Relaxed surfaces of Mg4Zr13O30 (P1)

Miller indices refer to the conventional cell with roughly a = 8.0 Å, b = 7.9 Å, c = 9.4 Å, alpha = 75.2°, beta = 86.9°, gamma = 107.0°. A slab's termination, or an adsorbate's site, needn't be the most stable one. Unless it was free, the lattice is the bulk crystal's, which may come from another functional.

A (-212) slab (16 Mg, 120 O and 52 Zr atoms), relaxed in r2SCAN with the first 86 atoms held:
188
Lattice="12.6495 0 0 -5.2551 14.4219 0 0 0 25.9353" pbc="T T F"
O 7.142 1.69 10.643
O 10.1 2.388 10.623
O 3.152 0.81 10.725
O -2.953 12.132 10.73
O 3.833 13.635 10.719
O 1.142 3.451 10.79
O 7.908 4.979 10.812
O 4.213 4.248 10.93
O 1.992 6.475 10.907
O 8.89 8.24 10.936
Zr 5.89 13.131 11.107
Zr 5.43 0.319 11.187
Zr -0.485 1.883 11.223
Zr 6.277 3.82 11.391
Mg 7.375 7.022 11.435
Zr 4.933 9.908 11.42
Zr 2.976 2.706 11.475
Zr 9.737 4.291 11.451
Zr 0.241 5.433 11.45
O -1.702 5.937 11.483
Mg 3.939 6.261 11.476
O 3.737 8.26 11.499
Zr 1.796 8.808 11.537
Zr 8.462 10.399 11.482
Zr -0.912 11.526 11.522
Mg -1.905 7.939 11.563
Mg 2.472 12.313 11.619
Zr -3.363 13.85 11.804
Zr 8.759 0.95 11.85
O 5.821 5.903 12.012
O -2.19 9.969 11.998
O 0.056 7.695 12.075
O 6.816 9.2 12.107
O 4.986 2.086 12.2
O 0.815 10.642 12.168
O 10.936 0.541 12.26
O 4.749 11.722 12.336
O 7.589 12.504 12.312
O -1.16 13.419 12.264
O 8.407 2.962 12.432
O -0.957 3.583 12.401
O 1.745 14.259 12.417
O 1.223 1.406 12.487
O 6.33 3.853 13.448
O 2.936 3.236 13.531
O 0.665 5.422 13.466
O 7.617 7.068 13.499
O 1.84 8.779 13.617
O 4.798 9.477 13.597
O 9.65 4.799 13.704
O 3.787 6.302 13.693
O -2.15 7.899 13.699
O 8.49 10.539 13.764
O 2.606 12.068 13.786
O 8.844 0.907 13.91
O -1.088 11.337 13.904
O -3.31 13.564 13.88
Zr 5.843 5.798 14.081
Zr 0.128 7.408 14.161
Zr 6.862 8.971 14.197
Zr 4.886 2.575 14.394
Zr -2.325 9.795 14.449
Zr 0.976 10.909 14.365
Zr 4.435 11.38 14.425
Zr 7.589 12.522 14.424
Mg 2.073 14.111 14.409
Mg 10.697 0.606 14.537
O 3.69 0.928 14.473
Zr 1.749 1.475 14.511
Zr 8.415 3.066 14.456
Zr -0.959 4.193 14.496
O 5.646 13.026 14.457
Mg -1.363 13.35 14.45
Mg 2.425 4.98 14.593
Zr 9.239 6.517 14.778
Zr 3.457 8.039 14.824
O 0.009 0.362 15.049
O 10.412 2.636 14.972
O 0.519 12.992 14.986
O 6.77 1.867 15.081
O 0.768 3.309 15.142
O -1.207 6.086 15.238
O 5.634 7.63 15.234
O -0.316 9.175 15.174
O 4.702 4.389 15.309
O 7.542 5.172 15.285
O -1.193 4.139 7.279
O -2.011 10.127 7.327
O 5.666 5.711 7.55
O 0.137 7.363 7.516
O 6.898 9.077 7.638
O 3.322 8.238 7.704
O 9.204 6.505 7.832
O 1.535 1.271 7.93
O 2.386 4.914 7.9
O 1.242 10.932 7.892
O 4.391 11.456 7.925
O 8.069 12.32 7.896
O 8.266 3.343 7.955
O 2.056 13.878 7.997
Zr -1.445 5.962 8.123
O -1.527 13.218 8.106
Zr 5.396 7.656 8.188
Zr -0.46 9.234 8.282
O 9.232 1.079 8.416
Zr 10.241 2.908 8.461
Mg 7.579 5.153 8.544
Zr 6.423 11.045 8.455
Zr -2.745 11.586 8.477
Zr 0.474 12.781 8.485
Mg -5.057 14.269 8.527
Zr 7.267 1.631 8.625
Zr 1.251 3.172 8.561
Zr 3.041 10.07 8.574
Mg 3.988 13.51 8.58
Mg 3.357 0.799 8.68
Zr 4.355 4.581 8.731
Zr 1.881 6.76 8.777
Zr 8.664 8.188 8.871
O 5.907 13.264 9.032
O 5.341 0.649 9.098
O 3.195 2.812 9.096
O -0.506 2.183 9.156
O 6.06 3.561 9.223
O 0.217 5.496 9.326
O -1.759 8.029 9.254
O 4.052 6.45 9.414
O 6.989 7.122 9.43
O 5.025 9.384 9.377
O 8.575 10.216 9.364
O 10.226 4.657 9.458
O 1.317 8.726 9.483
O -0.91 10.896 9.546
O 6.481 11.181 10.452
O 0.72 12.777 10.463
O -4.959 14.411 10.528
O 2.969 10.593 10.59
O 6.424 10.669 15.333
O 1.669 6.923 15.372
O 3.061 10.031 15.413
O 8.565 8.463 15.476
O -2.414 10.311 16.411
O 10.536 0.431 16.541
O 4.671 2.145 16.526
O 1.049 11.025 16.462
O 4.367 11.925 16.487
O 8.049 12.514 16.452
O 2.286 14.077 16.527
O 1.81 1.42 16.576
O -1.505 13.487 16.555
O 8.515 3.222 16.653
O 2.529 4.655 16.654
O -1.199 4.038 16.802
O 9.331 6.188 16.846
O 3.517 7.925 16.887
Zr 0.416 12.934 17.073
Zr 0.156 0.062 17.222
Zr 10.307 2.281 17.177
Zr 6.913 1.662 17.254
Zr 0.85 3.663 17.318
Zr 7.386 5.259 17.317
Mg -1.327 6.058 17.291
Zr 4.329 3.987 17.363
Mg 1.823 6.948 17.352
Mg 5.418 7.772 17.417
Zr -0.441 9.735 17.356
Zr 3.002 10.208 17.431
Zr 6.381 11.228 17.394
Mg -2.759 12.132 17.42
O 5.425 5.757 17.526
Zr 8.939 8.53 17.476
Zr 3.914 13.519 17.716
Zr 3.379 0.856 17.795
O 7.361 7.332 17.949
O -1.708 8.121 17.863
O 5.027 9.798 17.947
O -0.403 1.926 18.011
O 0.499 5.552 17.973
O 1.335 8.931 17.973
O 6.409 3.503 18.061
O 8.001 10.196 18.068
O 5.497 0.346 18.162
O -0.805 11.509 18.182
O 6.051 13.052 18.238
O 8.748 1.181 18.277
O 2.702 12.05 18.432
O -3.409 14.017 18.369
O 3.053 2.779 18.511

A (120) slab (16 Mg, 120 O and 52 Zr atoms), relaxed in r2SCAN with the first 88 atoms held:
188
Lattice="9.4202 0 0 1.2643 19.9022 0 0 0 25.7251" pbc="T T F"
O 8.082 3.974 10.61
O 6.337 10.024 10.584
O 9.577 10.713 10.629
O 3.889 12.046 10.659
O 5.091 19.301 10.675
O 1.487 1.281 10.843
O 5.542 5.997 10.778
O 9.107 7.478 10.794
O 0.95 14.519 10.845
O 8.108 16.549 10.804
O 4.926 2.994 10.928
O 2.09 18.162 10.873
Mg 7.629 5.93 11.228
Zr 4.965 8.162 11.209
Zr 9.089 12.731 11.173
Zr 3.567 1.445 11.314
Zr 3.94 4.817 11.313
Zr 8.239 9.302 11.303
Mg 6.801 2.333 11.389
Zr 0.513 3.234 11.421
Zr 6.76 15.093 11.43
Mg 3.93 17.631 11.374
Zr 2.43 10.505 11.509
Zr 5.762 11.742 11.546
Zr 10.143 16.739 11.47
Zr 7.161 18.478 11.5
Mg 10.682 19.885 11.488
Zr 1.526 7.123 11.642
Zr 2.941 13.925 11.591
O 5.78 16.934 11.884
O 9.166 18.611 11.911
O 8.607 1.744 11.978
O 2.607 3.33 12.002
O 1.581 12.385 12.037
O 5.077 13.999 12.018
O 5.575 0.641 12.068
O 0.441 5.326 12.065
O 6.734 7.948 12.211
O 1.149 9.119 12.248
O 4.315 9.861 12.197
O 2.679 15.907 12.214
O 7.794 11.313 12.344
O 3.66 6.918 12.438
O 8.254 14.137 12.39
O 3.251 1.117 13.33
O 7.399 5.56 13.287
O 4.09 18.239 13.288
O 6.721 2.573 13.478
O 0.541 3.261 13.523
O 9.729 16.425 13.504
O 4.273 4.595 13.553
O 5.474 11.85 13.568
O 0.07 0.027 13.688
O 1.334 7.068 13.739
O 8.492 9.098 13.698
O 3.135 13.732 13.737
O 7.189 18.448 13.672
O 2.473 10.711 13.767
O 6.574 15.444 13.821
Zr 5.348 0.711 14.103
Zr 9.473 5.28 14.066
Mg 9.277 18.381 14.122
Zr 8.622 1.85 14.196
Zr 5.214 13.896 14.208
Zr 5.588 17.268 14.207
Zr 7.143 7.642 14.324
Mg 4.314 10.18 14.268
Mg 8.449 14.784 14.282
Zr 2.161 15.685 14.315
Zr 2.814 3.054 14.402
Zr 6.146 4.29 14.44
Zr 1.106 9.288 14.364
Zr 7.544 11.027 14.394
Mg 1.645 12.433 14.382
Zr 3.325 6.474 14.485
Zr 3.174 19.573 14.536
O 6.163 9.482 14.778
O 9.55 11.16 14.805
O 1.964 4.934 14.93
O 5.46 6.548 14.911
O 10.255 14.194 14.872
O 4.255 15.781 14.896
O 7.223 13.092 14.962
O 2.089 17.777 14.958
O 7.118 0.496 15.105
O 1.532 1.668 15.141
O 4.699 2.41 15.091
O 3.063 8.455 15.107
O 8.966 18.291 7.493
O 5.399 0.713 7.621
O 2.171 13.143 7.564
O 8.833 1.908 7.716
O 2.631 16.12 7.654
O 6.011 17.346 7.69
O 5.198 13.58 7.848
O 6.396 4.066 7.882
O 3.567 6.848 7.853
O 1.152 8.807 7.925
O 7.737 11.336 7.877
O 8.603 14.979 7.939
O 0.386 5.567 8.036
O 4.487 10.415 7.953
O 3.373 19.486 7.96
Zr 7.447 0.259 8.181
Zr 4.594 15.551 8.315
Zr 3.14 8.862 8.419
Mg 7.305 13.269 8.376
Mg 2.294 5.374 8.509
Zr 3.663 12.31 8.499
Zr 8.454 4.185 8.58
Mg 6.417 9.924 8.567
Zr 9.521 10.633 8.567
Zr 1.13 14.563 8.637
Zr 7.945 16.815 8.566
Zr 5.38 19.099 8.605
Zr 5.198 2.573 8.696
Zr 5.429 6.013 8.656
Mg 9.085 7.376 8.655
Zr 2.213 17.864 8.73
Zr 1.153 1.33 8.772
O 7.469 6.139 8.92
O 4.086 4.459 9.018
O 3.388 1.616 9.125
O 8.211 9.116 9.119
O 5.312 8.099 9.189
O 2.239 10.802 9.191
O 9.485 12.799 9.165
O 0.917 3.345 9.341
O 10.1 16.628 9.305
O 10.463 19.794 9.286
O 6.299 15.447 9.437
O 4.064 17.308 9.4
O 6.765 1.716 9.546
O 7.405 18.815 9.472
O 3.314 14.404 9.585
O 2.426 5.769 10.425
O 2.896 8.526 10.419
O 7.009 12.986 10.406
O 8.172 3.881 15.272
O 8.675 6.692 15.266
O 5.284 19.431 15.322
O 4.311 10.723 16.126
O 4.874 13.509 16.199
O 8.32 15.149 16.22
O 9.058 18.035 16.166
O 6.008 17.121 16.287
O 0.819 9.213 16.434
O 8.893 1.621 16.548
O 5.798 4.358 16.455
O 7.583 10.92 16.531
O 2.249 15.681 16.464
O 3.605 6.219 16.621
O 1.819 12.493 16.565
O 2.94 19.515 16.628
O 2.855 3.283 16.656
O 7.036 8.004 16.662
Mg 9.652 11.176 16.824
Zr 5.681 6.483 17.033
Zr 5.875 9.865 16.983
Zr 10.114 14.379 16.976
Mg 4.715 2.552 17.093
Mg 1.979 5.069 17.126
Zr 6.915 13.13 17.084
Zr 1.709 17.739 17.06
Zr 7.464 0.154 17.194
Zr 1.527 1.804 17.171
Mg 8.843 7.16 17.173
Zr 2.601 8.437 17.242
Zr 4.374 15.369 17.197
Zr 7.919 3.63 17.282
Zr 7.833 16.757 17.29
Zr 5.063 18.946 17.298
Zr 3.544 12.037 17.561
O 6.613 2.083 17.747
O 1.318 6.915 17.72
O 8.843 12.941 17.725
O 3.46 1.013 17.835
O 0.508 3.631 17.791
O 7.528 5.62 17.829
O 4.748 8.246 17.779
O 3.79 17.37 17.833
O 6.32 14.999 17.917
O 7.072 18.884 17.899
O 5.673 11.705 18.076
O 9.709 16.243 18.059
O 2.707 10.272 18.204
O 10.206 19.234 18.168
O 3.422 14.005 18.285

A (2-21) slab (16 Mg, 120 O and 52 Zr atoms), relaxed in r2SCAN with the first 80 atoms held:
188
Lattice="9.3385 0 0 0.1266 20.1131 0 0 0 26.0084" pbc="T T F"
O 1.12 12.949 10.941
O 2.353 19.838 10.889
O 5.007 0.908 11.043
O 7.382 15.022 11.034
O 2.95 6.914 11.115
O 0.402 9.006 11.062
O 0.088 5.772 11.164
Zr 1.099 1.615 11.36
Zr 2.552 8.95 11.375
Zr 6.325 13.155 11.395
Zr 4.268 19.196 11.401
Mg 7.152 0.593 11.548
Zr 8.295 7.615 11.458
Mg 5.722 9.956 11.542
Zr 8.93 11.024 11.5
Zr 0.401 14.749 11.533
Mg 4.672 2.834 11.569
Zr 2.021 4.994 11.56
Mg 3.538 15.941 11.595
Zr 0.972 18.256 11.625
Zr 8.081 4.013 11.732
Zr 5.049 6.673 11.718
Zr 6.695 16.9 11.717
Zr 3.032 12.656 11.817
O 1.937 10.821 12.047
O 9.23 20.049 11.983
O 4.117 4.778 12.052
O 8.279 12.876 12.119
O 6.302 18.886 12.096
O 6.928 5.96 12.202
O 8.922 16.787 12.172
O 6.724 2.588 12.328
O 4.898 11.856 12.349
O 0.657 3.503 12.449
O 7.58 9.658 12.484
O 2.457 14.527 12.463
O 2.75 17.73 12.49
O 4.635 8.553 12.55
O 5.199 16.026 12.731
O 1.646 1.191 13.277
O 8.599 7.504 13.502
O 2.238 8.67 13.467
O 6.356 13.772 13.497
O 4.171 19.586 13.529
O 4.455 2.673 13.551
O 2.012 5.398 13.614
O 0.178 14.592 13.645
O 8.022 4.32 13.83
O 9.255 11.209 13.778
O 4.945 6.393 13.923
O 2.698 12.392 13.931
O 7.304 0.377 13.95
O 0.641 18.397 14.003
O 7.117 17.256 14.053
Zr 8.128 13.099 14.249
Zr 0.116 0.321 14.263
Zr 3.889 4.526 14.284
Zr 1.832 10.567 14.29
Zr 5.985 19.099 14.346
Mg 3.286 1.326 14.431
Zr 6.493 2.395 14.388
Zr 7.303 6.12 14.421
Mg 4.842 12.076 14.437
Zr 9.05 16.478 14.449
Mg 1.102 7.311 14.484
Zr 7.875 9.627 14.513
Mg 2.363 14.318 14.458
Zr 4.259 8.27 14.606
Zr 5.772 15.497 14.621
Zr 2.74 18.157 14.607
Zr 0.596 4.027 14.706
O 8.839 2.192 14.935
O 6.794 11.42 14.872
O 1.807 16.262 14.94
O 5.843 4.247 15.007
O 3.866 10.257 14.985
O 6.486 8.157 15.06
O 4.619 17.444 15.09
O 2.462 3.227 15.237
O 4.414 14.071 15.216
O 6.258 18.488 7.496
O 7.207 5.953 7.746
O 1.971 11.124 7.663
O 0.176 20.083 7.721
O 3.509 1.629 7.84
O 3.746 4.919 7.79
O 8.877 16.495 7.824
O 6.746 2.39 7.93
O 4.602 8.306 7.97
O 5.038 11.654 7.979
O 2.792 17.556 7.985
O 0.315 3.565 8.114
O 7.474 9.466 8.135
O 2.548 14.365 8.221
O 5.431 15.478 8.193
Zr 3.598 10.21 8.443
Mg 8.066 18.651 8.431
Zr 8.57 1.706 8.545
Mg 5.861 4.454 8.524
Zr 4.948 17.586 8.472
Zr 6.591 7.749 8.553
Zr 1.373 16.197 8.572
Zr 2.747 3.287 8.654
Mg 6.996 11.321 8.709
Zr 4.532 13.58 8.69
Zr 1.999 19.672 8.718
Zr 3.343 6.683 8.813
Zr 5.298 1.232 8.897
Zr 8.907 5.34 8.866
Mg 0.164 9.211 8.893
Zr 1.335 12.637 8.88
Zr 7.471 15.363 8.906
O 2.152 8.586 9.038
O 6.631 13.376 9.131
O 4.215 19.478 9.154
O 1.342 1.436 9.275
O 8.649 7.399 9.299
O 9.369 14.439 9.254
O 1.802 5.366 9.355
O 9.219 11.205 9.427
O 7.215 0.302 9.457
O 4.754 3.112 9.554
O 0.693 18.296 9.57
O 5.096 6.215 9.652
O 3.146 12.139 9.665
O 7.091 17.21 9.686
O 7.447 4.488 9.866
O 4.068 9.815 10.375
O 8.653 2.261 10.617
O 6.467 8.114 10.649
O 1.667 16.122 10.588
O 4.682 17.316 10.59
O 6.902 11.29 10.677
O 4.495 14.035 10.702
O 2.513 3.126 10.772
O 9.352 5.915 15.332
O 7.666 14.988 15.343
O 5.196 1.04 15.382
O 0.313 9.081 15.383
O 2.319 19.999 15.417
O 2.784 7.433 15.643
O 8.742 12.744 16.146
O 1.694 10.991 16.345
O 9.242 20.098 16.306
O 3.838 5.145 16.359
O 8.987 16.92 16.447
O 6.319 18.964 16.407
O 7.075 5.945 16.507
O 2.132 14.133 16.45
O 6.857 2.752 16.712
O 5.599 15.765 16.69
O 7.476 9.745 16.818
O 5.132 11.795 16.844
O 2.799 17.807 16.799
O 0.297 3.81 16.864
Zr 8.771 1.844 17.093
Zr 5.545 4.479 17.095
O 4.742 8.732 17.058
Zr 7.248 11.861 17.12
Zr 6.617 7.811 17.229
Zr 3.511 10.567 17.17
Zr 1.651 15.989 17.186
Zr 4.999 17.642 17.244
Mg 2.364 3.328 17.282
Mg 9.356 5.817 17.311
Zr 4.165 13.889 17.283
Zr 5.5 1.013 17.407
Mg 1.033 12.733 17.436
Zr 0.289 9.483 17.456
Zr 7.632 15.502 17.5
Zr 2.016 19.715 17.523
Zr 3.257 6.989 17.57
Mg 8.227 18.731 17.576
O 1.38 1.595 17.84
O 4.43 2.825 17.76
O 8.593 7.7 17.921
O 6.618 13.68 17.892
O 2.236 8.952 18.017
O 4.21 19.723 17.965
O 1.817 5.879 18.124
O 3.043 12.338 18.148
O 0.155 14.927 18.115
O 3.438 15.588 18.141
O 7.336 0.682 18.16
O 5.228 6.362 18.196
O 9.017 11.228 18.237
O 6.855 17.218 18.288
O 0.746 18.653 18.426

A (113) slab (16 Mg, 120 O and 52 Zr atoms), relaxed in r2SCAN with the first 90 atoms held:
188
Lattice="12.8885 0 0 5.074 14.6571 0 0 0 25.5527" pbc="T T F"
O 16.254 14.106 10.429
O 13.469 2.023 10.485
O 4.968 7.322 10.477
O 14.961 8.184 10.479
O 10.734 11.906 10.614
O 9.022 6.202 10.681
O 13.531 11.317 10.748
O 3.743 1.141 10.825
O 9.887 2.849 10.839
O 11.895 5.259 10.761
O 11.297 9.003 10.783
O 7.539 0.427 10.881
Zr 14.142 6.052 11.049
Zr 9.696 0.704 11.145
Zr 15.651 12.112 11.198
Zr 12.258 13.107 11.236
Zr 11.908 3.197 11.262
Mg 8.249 4.369 11.34
Zr 10.802 7.077 11.273
Zr 13.379 9.311 11.295
Mg 9.659 10.363 11.323
Mg 6.114 11.404 11.296
Zr 5.76 1.516 11.362
Zr 4.558 5.366 11.391
Zr 7.167 7.651 11.396
Mg 5.073 14.58 11.355
Zr 2.407 2.527 11.458
Zr 8.185 13.884 11.492
Zr 3.828 8.677 11.589
O 6.645 5.719 11.818
O 4.463 3.359 11.874
O 8.968 8.471 11.932
O 6.038 9.384 11.881
O 8.084 11.826 11.89
O 14.268 13.464 11.901
O 10.441 14.183 11.931
O 7.213 2.787 12.033
O 12.917 7.343 12.088
O 1.695 0.523 12.246
O 11.587 1.289 12.229
O 13.81 4.107 12.183
O 2.975 6.488 12.185
O 4.527 12.615 12.182
O 15.278 9.998 12.309
O 9.205 0.994 13.244
O 12.902 9.728 13.246
O 11.467 3.641 13.349
O 10.558 6.81 13.285
O 9.865 10.425 13.301
O 8.572 4.503 13.351
O 12.154 12.999 13.357
O 4.345 8.224 13.486
O 5.506 1.578 13.633
O 2.633 2.521 13.553
O 7.142 7.636 13.62
O 4.909 5.322 13.654
O 15.317 12.117 13.697
O 8.572 13.825 13.711
O 6.224 11.403 13.753
Zr 7.753 2.371 13.921
Zr 8.381 11.68 14.017
Zr 4.413 3.396 14.145
Zr 9.262 8.431 14.07
Zr 5.869 9.426 14.108
Zr 10.593 14.173 14.134
Mg 1.86 0.688 14.212
Zr 6.99 5.63 14.167
Mg 3.27 6.682 14.195
Mg 12.614 7.723 14.168
Mg 11.573 10.899 14.227
Zr 4.445 12.492 14.234
Zr 11.058 1.685 14.262
Zr 13.666 3.97 14.268
Zr 13.981 13.503 14.329
Zr 14.684 10.203 14.364
Zr 10.327 4.996 14.461
O 13.145 2.038 14.69
O 16.036 14.335 14.746
O 2.579 4.79 14.804
O 12.538 5.703 14.753
O 14.584 8.145 14.762
O 7.879 9.783 14.772
O 4.052 10.502 14.803
O 5.898 13.763 14.905
O 6.528 3.662 14.96
O 7.421 0.426 15.054
O 9.474 2.807 15.057
O 11.026 8.934 15.054
O 13.269 11.499 15.118
O 10.272 12.265 15.101
O 4.344 3.052 7.444
O 8.187 11.678 7.49
O 7.843 2.347 7.612
O 6.95 6.065 7.579
O 9.21 8.351 7.584
O 13.818 4.064 7.733
O 12.212 0.856 7.795
O 10.136 4.873 7.792
O 5.491 9.069 7.772
O 11.513 10.893 7.787
O 2.148 0.418 7.933
O 3.458 6.599 7.915
O 15.329 9.918 7.867
O 4.887 12.551 7.857
O 10.513 14.409 7.879
Zr 7.67 9.795 8.204
Mg 6.364 3.616 8.333
Zr 13.548 2.051 8.39
Zr 3.16 4.466 8.354
Zr 5.415 7.03 8.416
Zr 4.267 10.713 8.409
Zr 4.053 1.229 8.458
Mg 14.799 8.02 8.498
Zr 6.879 13.008 8.468
Mg 16.25 14.034 8.485
Mg 7.347 0.571 8.584
Zr 9.396 2.948 8.624
Zr 12.089 5.157 8.577
Zr 8.745 6.284 8.568
Zr 10.859 9.105 8.645
Zr 13.584 11.176 8.619
Zr 10.355 12.484 8.65
O 10.955 7.023 9.021
O 13.067 9.249 9.009
O 15.337 12.207 9.033
O 12.48 13.047 8.996
O 9.447 0.875 9.06
O 11.737 3.242 9.099
O 13.688 6.367 9.093
O 2.647 2.635 9.216
O 8.045 4.298 9.329
O 5.062 4.959 9.28
O 6.461 10.981 9.324
O 5.822 1.934 9.399
O 7.335 7.899 9.38
O 9.295 10.161 9.392
O 8.74 13.443 9.488
O 2.733 4.768 10.369
O 4.031 10.497 10.398
O 6.37 13.423 10.383
O 8.877 6.259 15.139
O 7.892 12.235 16.004
O 4.996 0 16.099
O 4.098 2.997 16.094
O 6.56 6.12 16.132
O 5.721 9.038 16.146
O 2.199 0.794 16.157
O 3.494 6.745 16.183
O 10.794 4.594 16.387
O 9.003 8.341 16.389
O 14.227 13.429 16.444
O 11.38 1.733 16.462
O 13.518 3.939 16.476
O 15.041 10.128 16.528
O 12.797 7.757 16.577
O 17.046 12.585 16.559
Zr 14.938 7.987 16.847
Zr 6.348 13.253 16.85
Zr 0.7 1.904 16.892
Zr 12.385 5.816 16.924
Zr 4.277 10.359 16.916
Zr 15.942 14.489 16.904
Mg 9.592 3.04 17.028
Zr 2.934 4.734 16.976
Mg 13.172 11.697 17.047
Zr 7.234 0.349 17.11
Mg 6.213 3.974 17.084
Zr 11.007 8.845 17.097
Zr 7.598 9.636 17.096
Zr 9.686 12.622 17.084
Zr 8.406 6.41 17.168
Mg 5.206 7.16 17.234
Zr 3.89 1.291 17.337
O 8.175 4.422 17.548
O 9.103 1.071 17.602
O 9.335 10.636 17.638
O 6.089 11.209 17.629
O 11.706 13.162 17.629
O 12.896 0.107 17.744
O 14.362 6.078 17.734
O 12.172 10.212 17.727
O 5.959 1.797 17.751
O 4.639 5.037 17.828
O 10.694 6.839 17.779
O 3.76 8.69 17.917
O 2.346 2.571 18.008
O 8.378 13.93 17.996
O 7.207 7.884 18.089
